Relaxed crystal structures

YCuSe2 (Pnma), relaxed in r2SCAN:
{"group": "Pnma", "cell": {"a": 14.005, "b": 4.102, "c": 6.535}, "sites": [["Y", "4c", 0.1318, 0.25, 0.0085], ["Cu", "4c", 0.4571, 0.25, 0.8723], ["Se", "4c", 0.2951, 0.25, 0.7479], ["Se", "4c", 0.4572, 0.25, 0.2515]]}

YCuSeS (Pnma), relaxed in r2SCAN:
{"group": "Pnma", "cell": {"a": 13.478, "b": 4.063, "c": 6.462}, "sites": [["Y", "4c", 0.1393, 0.25, 0.0127], ["Cu", "4c", 0.4527, 0.25, 0.8693], ["S", "4c", 0.2949, 0.25, 0.743], ["Se", "4c", 0.4556, 0.25, 0.2519]]}

LiY2CuSe4 (Pmc21), relaxed in r2SCAN:
{"group": "Pmc2_1", "cell": {"a": 4.131, "b": 6.621, "c": 14.085}, "sites": [["Y", "2a", 0, 0.7389, 0.1318], ["Y", "2b", 0.5, 0.766, 0.8637], ["Cu", "2a", 0, 0.6156, 0.4463], ["Li", "2b", 0.5, 0.8576, 0.5524], ["Se", "2a", 0, 0.4711, 0.2894], ["Se", "2b", 0.5, 0.0328, 0.7084], ["Se", "2a", 0, -0.0062, 0.4616], ["Se", "2b", 0.5, 0.4862, 0.5314]]}

LiLu2CuSe4 (Pmc21), relaxed in r2SCAN:
{"group": "Pmc2_1", "cell": {"a": 4.057, "b": 6.561, "c": 13.773}, "sites": [["Lu", "2a", 0, 0.7409, 0.1318], ["Lu", "2b", 0.5, 0.7645, 0.8637], ["Cu", "2a", 0, 0.6192, 0.4433], ["Li", "2b", 0.5, 0.8562, 0.5547], ["Se", "2a", 0, 0.4639, 0.2852], ["Se", "2b", 0.5, 0.0391, 0.7119], ["Se", "2a", 0, -0.0019, 0.4609], ["Se", "2b", 0.5, 0.4821, 0.532]]}

LiY2CuSe4 (Pmn21), relaxed in r2SCAN:
{"group": "Pmn2_1", "cell": {"a": 4.132, "b": 14.074, "c": 6.626}, "sites": [["Y", "2a", 0, 0.8836, -0.0221], ["Y", "2a", 0, 0.3842, 0.5085], ["Cu", "2a", 0, 0.1988, 0.8597], ["Li", "2a", 0, 0.6919, 0.6014], ["Se", "2a", 0, 0.0423, 0.7137], ["Se", "2a", 0, 0.5365, 0.7827], ["Se", "2a", 0, 0.2146, 0.2371], ["Se", "2a", 0, 0.7168, 0.2306]]}

LiY2CuSe4 (P21/c), relaxed in r2SCAN:
{"group": "P2_1/n", "cell": {"a": 8.254, "b": 6.65, "c": 14.057, "beta": 89.96}, "sites": [["Y", "4e", 0.126, -0.0104, 0.136], ["Y", "4e", 0.6233, -0.0174, 0.1322], ["Cu", "4e", 0.12, 0.8686, 0.4524], ["Li", "4e", 0.6292, 0.8924, 0.439], ["Se", "4e", 0.1231, 0.7258, 0.2939], ["Se", "4e", 0.6274, 0.7097, 0.2858], ["Se", "4e", 0.1278, 0.2478, 0.4629], ["Se", "4e", 0.6247, 0.2614, 0.4673]]}

NaY2CuSe4 (Cmcm), relaxed in r2SCAN:
{"group": "Cmcm", "cell": {"a": 4.048, "b": 13.531, "c": 14.221}, "sites": [["Na", "4c", 0, 0.1155, 0.25], ["Y", "8f", 0, 0.3651, 0.0669], ["Cu", "4c", 0, 0.845, 0.25], ["Se", "4c", 0, 0.4476, 0.25], ["Se", "8f", 0, 0.2713, 0.6172], ["Se", "4a", 0, 0, 0]]}

LiLu2CuSe4 (P21/c), relaxed in r2SCAN:
{"group": "P2_1/n", "cell": {"a": 8.105, "b": 6.593, "c": 13.744, "beta": 89.98}, "sites": [["Lu", "4e", 0.1253, -0.0081, 0.1363], ["Lu", "4e", 0.6237, -0.0159, 0.1321], ["Cu", "4e", 0.1179, 0.8758, 0.4501], ["Li", "4e", 0.629, 0.8934, 0.4369], ["Se", "4e", 0.1228, 0.7199, 0.2905], ["Se", "4e", 0.6278, 0.7041, 0.2823], ["Se", "4e", 0.1289, 0.2541, 0.462], ["Se", "4e", 0.6243, 0.2649, 0.4669]]}

LiY2CuSe4 (R3m), relaxed in r2SCAN:
{"group": "R3m", "cell": {"a": 4.072, "c": 38.751}, "sites": [["Li", "3a", 0, 0, 0], ["Y", "3a", 0, 0, 0.5789], ["Y", "3a", 0, 0, 0.4137], ["Cu", "3a", 0, 0, 0.1819], ["Se", "3a", 0, 0, 0.1201], ["Se", "3a", 0, 0, 0.8679], ["Se", "3a", 0, 0, 0.2864], ["Se", "3a", 0, 0, 0.7034]]}

LiY2CuSe4 (P2/m), relaxed in r2SCAN:
{"group": "P2/m", "cell": {"a": 7.047, "b": 4.065, "c": 13.17, "beta": 100.85}, "sites": [["Li", "1a", 0, 0, 0], ["Li", "1e", 0.5, 0.5, 0], ["Y", "2m", 0.4242, 0, 0.2508], ["Y", "2n", 0.9194, 0.5, 0.2512], ["Cu", "2m", 0.819, 0, 0.4345], ["Se", "2m", 0.7092, 0, 0.1234], ["Se", "2n", 0.2118, 0.5, 0.1257], ["Se", "2m", 0.1315, 0, 0.3758], ["Se", "2n", 0.6339, 0.5, 0.3794]]}
